Relaxed surfaces of Zr8Si8AsSb3Te4 (Cmm2)

Miller indices refer to the conventional cell with roughly a = 10.7 Å, b = 10.7 Å, c = 8.8 Å. A slab's termination, or an adsorbate's site, needn't be the most stable one. Unless it was free, the lattice is the bulk crystal's, which may come from another functional.

A (001) slab (1 As, 3 Sb, 8 Si, 4 Te and 8 Zr atoms), relaxed in RPBE with the first 8 atoms held:
24
Lattice="7.5684 0 0 -0.0119 7.5684 0 0 0 21.6858" pbc="T T F"
Si 3.779 1.894 10.826
Si 1.888 3.782 10.826
Si 5.668 3.787 10.826
Si 3.778 5.674 10.826
Si 1.891 0.001 10.858
Si -0.002 1.891 10.858
Si 7.558 5.678 10.858
Si 5.666 7.567 10.858
Te 3.784 0 7.289
Te -0.006 3.784 7.289
Sb 3.778 3.784 7.722
As 0 0 7.926
Zr 1.846 1.849 8.719
Zr 5.718 1.847 8.682
Zr 1.838 5.721 8.682
Zr 5.71 5.719 8.719
Zr 3.778 3.784 12.935
Zr 0 0 12.966
Zr 3.784 0 12.998
Zr -0.006 3.784 12.998
Sb 1.893 1.896 14.08
Sb 5.663 5.672 14.08
Te 5.671 1.894 14.355
Te 1.885 5.674 14.355

A (001) slab with H added as an adsorbate (1 As, 1 H, 3 Sb, 8 Si, 4 Te and 8 Zr atoms), relaxed in RPBE with the first 16 atoms held:
25
Lattice="7.5684 0 0 -0.0119 7.5684 0 0 0 21.6858" pbc="T T F"
Te 5.671 1.894 6.081
Te 1.885 5.674 6.081
Sb 1.893 1.896 6.356
Sb 5.663 5.672 6.356
Zr 3.784 0 7.438
Zr -0.006 3.784 7.438
Zr 0 0 7.47
Zr 3.778 3.784 7.501
Si 1.891 0.001 9.578
Si -0.002 1.891 9.578
Si 3.779 1.894 9.61
Si 1.888 3.782 9.61
Si 5.668 3.787 9.61
Si 3.778 5.674 9.61
Si 7.558 5.678 9.578
Si 5.666 7.567 9.578
Zr 1.862 1.865 11.723
Zr 5.7 1.866 11.748
Zr 1.857 5.702 11.748
Zr 5.694 5.703 11.723
As 0 0 12.708
Sb 3.778 3.784 12.824
Te 3.783 0.001 13.122
Te -0.006 3.785 13.122
H 7.566 0.003 14.244

A (001) slab with H added as an adsorbate (1 As, 1 H, 3 Sb, 8 Si, 4 Te and 8 Zr atoms), relaxed in RPBE with the first 16 atoms held:
25
Lattice="7.5684 0 0 -0.0119 7.5684 0 0 0 21.6858" pbc="T T F"
Te 3.784 0 6.039
Te -0.006 3.784 6.039
Sb 3.778 3.784 6.472
As 0 0 6.676
Zr 5.718 1.847 7.432
Zr 1.838 5.721 7.432
Zr 1.846 1.849 7.469
Zr 5.71 5.719 7.469
Si 1.891 0.001 9.608
Si -0.002 1.891 9.608
Si 3.779 1.894 9.576
Si 1.888 3.782 9.576
Si 5.668 3.787 9.576
Si 3.778 5.674 9.576
Si 7.558 5.678 9.608
Si 5.666 7.567 9.608
Zr 0.011 0.011 11.723
Zr 3.772 0.012 11.736
Zr 0.006 3.772 11.735
Zr 3.768 3.774 11.693
Sb 1.893 1.897 12.91
Sb 5.666 5.675 12.94
Te 5.671 1.896 13.088
Te 1.884 5.674 13.089
H 5.654 5.667 14.66

A (001) slab with OH added as an adsorbate (1 As, 1 H, 1 O, 3 Sb, 8 Si, 4 Te and 8 Zr atoms), relaxed in RPBE with the first 16 atoms held:
26
Lattice="7.5684 0 0 -0.0119 7.5684 0 0 0 21.6858" pbc="T T F"
Te 3.784 0 6.039
Te -0.006 3.784 6.039
Sb 3.778 3.784 6.472
As 0 0 6.676
Zr 5.718 1.847 7.432
Zr 1.838 5.721 7.432
Zr 1.846 1.849 7.469
Zr 5.71 5.719 7.469
Si 1.891 0.001 9.608
Si -0.002 1.891 9.608
Si 3.779 1.894 9.576
Si 1.888 3.782 9.576
Si 5.668 3.787 9.576
Si 3.778 5.674 9.576
Si 7.558 5.678 9.608
Si 5.666 7.567 9.608
Zr 0.025 0.025 11.723
Zr 3.754 0.033 11.735
Zr 0.027 3.754 11.735
Zr 3.756 3.762 11.694
Sb 5.665 5.674 12.822
Sb 1.894 1.897 12.976
Te 5.674 1.898 13.118
Te 1.889 5.677 13.118
O 5.555 5.564 14.856
H 6.183 6.193 15.251

A (001) slab with OH added as an adsorbate (1 As, 1 H, 1 O, 3 Sb, 8 Si, 4 Te and 8 Zr atoms), relaxed in RPBE with the first 16 atoms held:
26
Lattice="7.5684 0 0 -0.0119 7.5684 0 0 0 21.6858" pbc="T T F"
Te 5.671 1.894 6.081
Te 1.885 5.674 6.081
Sb 1.893 1.896 6.356
Sb 5.663 5.672 6.356
Zr 3.784 0 7.438
Zr -0.006 3.784 7.438
Zr 0 0 7.47
Zr 3.778 3.784 7.501
Si 1.891 0.001 9.578
Si -0.002 1.891 9.578
Si 3.779 1.894 9.61
Si 1.888 3.782 9.61
Si 5.668 3.787 9.61
Si 3.778 5.674 9.61
Si 7.558 5.678 9.578
Si 5.666 7.567 9.578
Zr 1.874 1.875 11.721
Zr 5.688 1.876 11.745
Zr 1.866 5.693 11.75
Zr 5.685 5.695 11.727
As 0 0.003 12.623
Sb 3.778 3.784 12.892
Te 3.784 0.003 13.125
Te -0.006 3.779 13.132
O -0.003 7.443 14.495
H 7.54 0.776 14.862
